Crystal record: SnB2TiSe6 (R-3)

This crystal was modelled from SnB2TiO6 (R-3; itself a constructed crystal) by replacing O by Se.

Method
We optimised the atoms and lattice with plane-wave HSE06 in our DFT code, keeping the symmetry. For comparison we relaxed it with r2SCAN (our DFT code), the machine-learned potential SevenNet-l3i5 and revTPSS (VASP).

Computing times, on virtual CPUs of a shared AMD EPYC server
Method | k-points | One run
HSE06 (our DFT code) | 5×5×5 | 46 s on 6 CPUs
r2SCAN (our DFT code) | 5×5×5 | 47 s on 1 CPU
revTPSS (VASP) | 5×5×5 | not given
HISS (our DFT code) | 3×3×3 | 58 s on 1 CPU
SevenNet-l3i5 | n/a | under 1 s on 1 CPU
PBEsol+DMFT (w2dynamics) | 6×6×6 | not given
One run is the wall time to compute the 10-atom cell from scratch, at fixed geometry with those k-points, plus any analysis of its bands, orbitals and charges, which differs between methods. Semilocal runs correct the energies, forces and stresses of HISS (our DFT code) for a coarse k-mesh, and a single run's time leaves them out. DMFT's k-points and times are for primitive cells, which can have fewer atoms, and one run covers its bands and all the iterations of its loop.

Structure
{"space_group": "R-3 (No. 148, hexagonal axes)", "abc_angstrom": [6.323, 6.323, 20.363], "angles": [90, 90, 120], "sites": [["B", "6c", 0, 0, 0.2645], ["Se", "18f", 0.3436, 0.0449, 0.075], ["Ti", "3a", 0, 0, 0], ["Sn", "3b", 0, 0, 0.5]]}

Ti has 6 Se at 2.55 Å; Sn has 6 Se at 3.01 Å; B has 3 Se at 1.95 Å.

Stability
At 0 K, HSE06 finds no imaginary vibration at the zone centre, though SevenNet-l3i5 finds it unstable, with imaginary vibration at the zone centre (down to 37i cm⁻¹).

Properties
Property | HSE06 | r2SCAN | SevenNet-l3i5 | revTPSS
Band gap (eV) | 0.92 | 0.40 | n/a | 0.33
Formation energy (eV/atom) | −0.388 | −0.426 | −0.353 | −0.356
Volume per atom (Å³) | 23.50 | 23.45 | 24.46 | 23.36
Bulk modulus (GPa) | n/a | n/a | 35 | n/a
Harmonic-mean electron mass (m_e) | n/a | 0.390 | n/a | 0.350
Harmonic-mean hole mass (m_e) | n/a | 0.37 | n/a | 0.36

In HSE06 the gap is indirect. SOGGA typically makes a semiconductor's gap 1.2 eV too narrow. SOGGA in the program VASP disagrees on the band gap, giving 0.07 eV. Dynamical mean-field theory (PBEsol+DMFT in w2dynamics; U = 3.7 eV and J = 0.57 eV on Ti d; a static U of 3 eV on Se p) describes the paramagnet at 600 K. Such results depend on U and J, and a gap is typically 0.6 eV off. The paramagnet is an insulator, whose states are 7% Ti d just below the gap and 75% just above. It has a gap of about 0.4 eV and no large unscreened d moment.